Relaxed surfaces of LiCoPO4 (Pnma)

Miller indices refer to the conventional cell with roughly a = 10.2 Å, b = 5.9 Å, c = 4.7 Å. A slab's termination, or an adsorbate's site, needn't be the most stable one. Unless it was free, the lattice is the bulk crystal's, which may come from another functional.

A (010) slab with O2H added as an adsorbate (Co16HLi16O66P16, net moment 1 μB), relaxed in r2SCAN+U with the first 34 atoms held:
115
Lattice="9.4078 0 0 0 10.1782 0 0 0 25.9109" pbc="T T F"
Li 2.243 4.721 5.857
Li 0.085 9.833 5.866
O 5.633 3.199 6.09
O 0.958 3.277 6.097
O 6.129 8.299 6.102
O 1.348 8.37 6.098
O 1.503 0.451 7.089
O 6.28 0.477 7.129
O 0.836 5.542 7.085
O 5.421 5.552 7.113
O 3.455 3.992 7.156
P 0.295 4.081 7.229
P 5.016 4.076 7.155
O 8.281 9.115 7.18
P 2.03 9.162 7.229
P 6.722 9.19 7.179
O 8.195 4.014 7.312
Co 4.782 7.408 7.341
O 3.533 9.07 7.305
Co 2.318 2.277 7.45
Co 6.988 2.32 7.41
Co 0.014 7.368 7.445
O 1.004 3.499 8.523
O 5.643 3.508 8.503
O 1.327 8.586 8.527
O 6.095 8.608 8.52
Li 6.984 5.103 8.637
Li 4.738 10.172 8.642
Li 2.346 5.081 8.759
Li 0.006 10.156 8.77
O 3.396 1.692 9.018
O 8.1 1.692 9.018
O 3.66 6.781 9.018
O 8.364 6.781 9.018
O 1.236 1.011 10.208
P 2.757 0.966 10.244
O 5.938 1.015 10.221
P 7.457 0.975 10.243
Co 0.079 2.881 10.245
Co 4.795 2.892 10.245
O 3.707 4.634 10.247
O 1.114 6.104 10.206
P 4.304 6.059 10.232
O 5.825 6.093 10.218
P 9.002 6.058 10.249
Co 2.276 7.964 10.243
Co 6.968 7.978 10.233
O 8.415 4.636 10.267
O 3.342 9.721 10.25
O 8.054 9.73 10.255
O 3.404 1.699 11.456
O 8.098 1.702 11.469
O 3.665 6.784 11.461
O 8.358 6.801 11.458
Li 4.72 0.015 11.679
Li 9.392 0.021 11.738
Li 7.024 5.094 11.697
Li 2.397 5.102 11.752
O 1.059 3.396 11.969
O 5.755 3.383 12.003
O 1.299 8.501 11.978
O 5.995 8.508 11.963
O 0.988 5.572 13.142
O 1.351 0.495 13.18
O 6.06 0.482 13.191
Co 2.468 2.236 13.198
Co 7.148 2.219 13.221
P 0.428 4.144 13.181
O 3.604 4.09 13.231
P 5.123 4.115 13.232
O 8.317 4.057 13.246
O 5.718 5.54 13.211
Co 4.61 7.293 13.192
Co 9.321 7.312 13.199
P 1.929 9.246 13.194
O 3.448 9.196 13.225
P 6.635 9.23 13.186
O 8.152 9.171 13.229
O 1.105 3.453 14.41
O 1.263 8.547 14.425
O 5.963 8.519 14.405
O 5.779 3.39 14.453
Li 4.603 0.011 14.628
Li 7.101 5.05 14.686
Li 2.414 5.05 14.845
Li 0.035 10.136 14.825
O 3.407 1.659 14.903
O 8.4 6.619 14.895
O 3.699 6.733 14.889
O 8.041 1.586 15.01
Co 7.073 7.833 15.923
Co 0.04 2.802 15.97
Co 2.358 7.89 16.02
P 2.73 1.061 16.184
O 1.212 1.176 16.164
P 4.339 6.15 16.224
P 9.079 6.056 16.22
O 1.179 6.197 16.157
O 5.893 6.177 16.186
P 7.427 0.866 16.256
Co 4.799 2.931 16.271
O 8.603 4.574 16.332
O 3.84 4.7 16.254
O 7.942 9.614 16.256
O 3.197 9.753 16.269
O 5.908 0.964 16.358
O 3.442 1.772 17.347
O 8.35 6.827 17.325
O 3.792 7.081 17.294
O 8.101 1.669 17.435
Li 4.568 0.2 17.558
Li 7.005 5.426 17.638
O 5.961 3.783 17.727
H 7.425 2.241 18.029
O 6.668 3.188 18.68

A (010) slab with O2H added as an adsorbate (Co16HLi16O66P16, net moment 1 μB), relaxed in r2SCAN+U with the first 34 atoms held:
115
Lattice="9.4078 0 0 0 10.1782 0 0 0 25.9109" pbc="T T F"
Li 2.243 4.721 5.857
Li 0.085 9.833 5.866
O 5.633 3.199 6.09
O 0.958 3.277 6.097
O 6.129 8.299 6.102
O 1.348 8.37 6.098
O 1.503 0.451 7.089
O 6.28 0.477 7.129
O 0.836 5.542 7.085
O 5.421 5.552 7.113
O 3.455 3.992 7.156
P 0.295 4.081 7.229
P 5.016 4.076 7.155
O 8.281 9.115 7.18
P 2.03 9.162 7.229
P 6.722 9.19 7.179
O 8.195 4.014 7.312
Co 4.782 7.408 7.341
O 3.533 9.07 7.305
Co 2.318 2.277 7.45
Co 6.988 2.32 7.41
Co 0.014 7.368 7.445
O 1.004 3.499 8.523
O 5.643 3.508 8.503
O 1.327 8.586 8.527
O 6.095 8.608 8.52
Li 6.984 5.103 8.637
Li 4.738 10.172 8.642
Li 2.346 5.081 8.759
Li 0.006 10.156 8.77
O 3.396 1.692 9.018
O 8.1 1.692 9.018
O 3.66 6.781 9.018
O 8.364 6.781 9.018
O 1.236 1.01 10.207
P 2.757 0.965 10.244
O 5.938 1.014 10.22
P 7.457 0.974 10.243
Co 0.078 2.882 10.244
Co 4.796 2.892 10.245
O 3.708 4.634 10.248
O 1.114 6.104 10.205
P 4.305 6.059 10.232
O 5.826 6.094 10.217
P 9.002 6.058 10.249
Co 2.277 7.963 10.243
Co 6.966 7.978 10.234
O 8.414 4.637 10.268
O 3.343 9.721 10.251
O 8.055 9.729 10.255
O 3.405 1.699 11.456
O 8.097 1.7 11.468
O 3.666 6.785 11.46
O 8.358 6.803 11.458
Li 4.719 0.014 11.68
Li 9.392 0.024 11.737
Li 7.025 5.094 11.7
Li 2.395 5.105 11.752
O 1.06 3.399 11.964
O 5.757 3.383 12.003
O 1.304 8.492 11.979
O 5.996 8.506 11.966
O 0.987 5.573 13.141
O 1.351 0.494 13.171
O 6.051 0.481 13.191
Co 2.467 2.235 13.197
Co 7.144 2.218 13.219
P 0.427 4.143 13.177
O 3.606 4.086 13.23
P 5.125 4.117 13.23
O 8.316 4.056 13.24
O 5.716 5.543 13.206
Co 4.607 7.292 13.195
Co 9.314 7.312 13.204
P 1.925 9.243 13.193
O 3.445 9.193 13.231
P 6.63 9.23 13.19
O 8.148 9.175 13.236
O 1.105 3.449 14.403
O 1.252 8.55 14.424
O 5.958 8.519 14.408
O 5.785 3.401 14.454
Li 4.594 0.003 14.632
Li 7.096 5.044 14.703
Li 2.399 5.051 14.845
Li 0.015 10.133 14.824
O 3.406 1.658 14.909
O 8.389 6.622 14.897
O 3.695 6.725 14.89
O 8.026 1.577 15
Co 7.064 7.832 15.934
Co 0.034 2.792 15.958
Co 2.35 7.882 16.018
O 1.199 1.156 16.142
O 1.17 6.193 16.15
P 2.716 1.052 16.184
Co 4.769 2.917 16.244
O 3.829 4.685 16.243
P 9.07 6.049 16.217
P 4.332 6.138 16.225
O 5.885 6.173 16.192
P 7.413 0.883 16.265
O 8.597 4.567 16.314
O 7.909 9.624 16.284
O 3.194 9.746 16.266
O 5.891 0.993 16.364
O 8.347 6.817 17.328
O 3.775 7.06 17.296
O 8.098 1.699 17.421
O 3.409 1.769 17.353
Li 4.555 0.211 17.564
O 5.875 3.809 17.731
Li 7.008 5.419 17.684
H 7.471 2.395 17.984
O 6.83 3.403 18.567

A (010) slab with O2H added as an adsorbate (Co16HLi16O66P16, net moment 1 μB), relaxed in r2SCAN+U with the first 34 atoms held:
115
Lattice="9.4078 0 0 0 10.1782 0 0 0 25.9109" pbc="T T F"
Li 2.243 4.721 5.857
Li 0.085 9.833 5.866
O 5.633 3.199 6.09
O 0.958 3.277 6.097
O 6.129 8.299 6.102
O 1.348 8.37 6.098
O 1.503 0.451 7.089
O 6.28 0.477 7.129
O 0.836 5.542 7.085
O 5.421 5.552 7.113
O 3.455 3.992 7.156
P 0.295 4.081 7.229
P 5.016 4.076 7.155
O 8.281 9.115 7.18
P 2.03 9.162 7.229
P 6.722 9.19 7.179
O 8.195 4.014 7.312
Co 4.782 7.408 7.341
O 3.533 9.07 7.305
Co 2.318 2.277 7.45
Co 6.988 2.32 7.41
Co 0.014 7.368 7.445
O 1.004 3.499 8.523
O 5.643 3.508 8.503
O 1.327 8.586 8.527
O 6.095 8.608 8.52
Li 6.984 5.103 8.637
Li 4.738 10.172 8.642
Li 2.346 5.081 8.759
Li 0.006 10.156 8.77
O 3.396 1.692 9.018
O 8.1 1.692 9.018
O 3.66 6.781 9.018
O 8.364 6.781 9.018
O 1.236 1.014 10.21
P 2.757 0.967 10.245
O 5.938 1.014 10.22
P 7.457 0.974 10.243
Co 0.079 2.88 10.246
Co 4.795 2.891 10.244
O 3.706 4.634 10.249
O 1.115 6.103 10.207
P 4.303 6.058 10.232
O 5.824 6.093 10.22
P 9.002 6.057 10.248
Co 2.276 7.965 10.243
Co 6.967 7.977 10.234
O 8.416 4.635 10.265
O 3.341 9.722 10.252
O 8.054 9.729 10.255
O 3.403 1.701 11.457
O 8.099 1.701 11.467
O 3.663 6.784 11.461
O 8.36 6.8 11.457
Li 4.717 0.015 11.681
Li 9.389 0.027 11.742
Li 7.023 5.093 11.695
Li 2.392 5.1 11.752
O 1.056 3.396 11.974
O 5.755 3.38 12.002
O 1.305 8.509 11.983
O 5.995 8.502 11.964
O 1.355 0.505 13.182
O 6.053 0.477 13.184
Co 2.466 2.242 13.2
Co 7.147 2.215 13.217
P 0.424 4.143 13.186
O 3.602 4.087 13.226
P 5.12 4.113 13.228
O 8.312 4.065 13.243
O 5.714 5.538 13.205
O 0.989 5.57 13.15
Co 4.608 7.293 13.191
Co 9.323 7.314 13.197
O 3.453 9.205 13.229
P 6.631 9.227 13.186
O 8.147 9.17 13.23
P 1.934 9.256 13.198
O 1.093 3.451 14.417
O 5.958 8.517 14.406
O 1.268 8.555 14.427
O 5.775 3.394 14.453
Li 4.624 0.028 14.64
Li 7.104 5.057 14.666
Li 2.392 5.049 14.838
Li 0.01 10.137 14.828
O 3.405 1.688 14.925
O 8.393 6.639 14.893
O 3.697 6.72 14.886
O 8.044 1.565 14.969
Co 7.06 7.846 15.936
Co 0.009 2.791 15.977
Co 2.362 7.888 16.014
P 2.723 1.06 16.195
O 1.209 1.167 16.171
Co 4.771 2.911 16.241
O 3.83 4.677 16.238
P 4.333 6.13 16.218
P 9.071 6.069 16.215
O 1.171 6.203 16.154
O 5.886 6.151 16.185
P 7.418 0.902 16.252
O 5.884 0.99 16.306
O 8.586 4.588 16.322
O 7.902 9.633 16.281
O 3.204 9.756 16.262
O 8.337 6.83 17.324
O 3.783 7.055 17.291
O 3.442 1.769 17.359
O 8.053 1.752 17.385
Li 4.588 0.209 17.546
Li 7.039 5.343 17.532
O 5.903 3.695 17.706
H 7.212 2.323 18.115
O 6.402 2.922 18.671

A (010) slab with O2H added as an adsorbate (Co16HLi16O66P16, net moment 1 μB), relaxed in r2SCAN+U with the first 34 atoms held:
115
Lattice="9.4078 0 0 0 10.1782 0 0 0 25.9109" pbc="T T F"
Li 2.243 4.721 5.857
Li 0.085 9.833 5.866
O 5.633 3.199 6.09
O 0.958 3.277 6.097
O 6.129 8.299 6.102
O 1.348 8.37 6.098
O 1.503 0.451 7.089
O 6.28 0.477 7.129
O 0.836 5.542 7.085
O 5.421 5.552 7.113
O 3.455 3.992 7.156
P 0.295 4.081 7.229
P 5.016 4.076 7.155
O 8.281 9.115 7.18
P 2.03 9.162 7.229
P 6.722 9.19 7.179
O 8.195 4.014 7.312
Co 4.782 7.408 7.341
O 3.533 9.07 7.305
Co 2.318 2.277 7.45
Co 6.988 2.32 7.41
Co 0.014 7.368 7.445
O 1.004 3.499 8.523
O 5.643 3.508 8.503
O 1.327 8.586 8.527
O 6.095 8.608 8.52
Li 6.984 5.103 8.637
Li 4.738 10.172 8.642
Li 2.346 5.081 8.759
Li 0.006 10.156 8.77
O 3.396 1.692 9.018
O 8.1 1.692 9.018
O 3.66 6.781 9.018
O 8.364 6.781 9.018
O 1.236 1.013 10.209
P 2.757 0.967 10.245
O 5.937 1.015 10.219
P 7.457 0.974 10.242
Co 0.08 2.882 10.246
Co 4.796 2.892 10.245
O 3.708 4.634 10.249
O 1.115 6.104 10.206
P 4.304 6.06 10.233
O 5.825 6.094 10.218
P 9.002 6.057 10.248
Co 2.275 7.965 10.245
Co 6.967 7.977 10.234
O 8.416 4.636 10.265
O 3.341 9.722 10.252
O 8.054 9.729 10.255
O 3.404 1.702 11.457
O 8.098 1.701 11.467
O 3.663 6.786 11.46
O 8.358 6.8 11.457
Li 4.718 0.014 11.681
Li 9.391 0.026 11.741
Li 7.029 5.097 11.698
Li 2.393 5.103 11.753
O 1.059 3.398 11.971
O 5.759 3.384 12.003
O 1.297 8.503 11.982
O 5.994 8.503 11.965
O 0.989 5.572 13.149
O 1.355 0.499 13.178
O 6.049 0.479 13.183
Co 2.468 2.238 13.202
Co 7.147 2.214 13.215
P 0.426 4.144 13.184
O 3.607 4.088 13.228
P 5.125 4.121 13.226
O 8.315 4.063 13.241
O 5.716 5.546 13.201
Co 4.606 7.295 13.194
Co 9.319 7.314 13.199
P 1.927 9.248 13.197
O 3.447 9.195 13.229
P 6.629 9.23 13.187
O 8.147 9.172 13.233
O 1.099 3.451 14.414
O 5.956 8.521 14.407
O 1.262 8.551 14.43
O 5.785 3.409 14.453
Li 4.606 0.009 14.635
Li 7.102 5.055 14.69
Li 2.39 5.051 14.847
Li 0.011 10.136 14.832
O 3.415 1.67 14.917
O 8.39 6.64 14.891
O 3.697 6.716 14.89
O 8.034 1.564 14.968
Co 7.063 7.847 15.934
Co 0.015 2.788 15.968
Co 2.36 7.885 16.018
O 1.207 1.156 16.145
O 1.169 6.198 16.148
P 2.722 1.056 16.19
Co 4.78 2.907 16.218
O 3.836 4.672 16.24
P 4.334 6.129 16.223
P 9.069 6.065 16.211
O 5.887 6.166 16.191
P 7.418 0.909 16.259
O 5.885 1.01 16.332
O 8.582 4.586 16.314
O 7.893 9.638 16.291
O 3.206 9.752 16.267
O 8.347 6.835 17.323
O 3.775 7.047 17.297
O 3.419 1.777 17.356
O 8.081 1.755 17.378
Li 4.576 0.218 17.55
Li 7.03 5.411 17.635
O 5.851 3.778 17.731
H 7.376 2.535 18.043
O 6.803 3.375 18.58
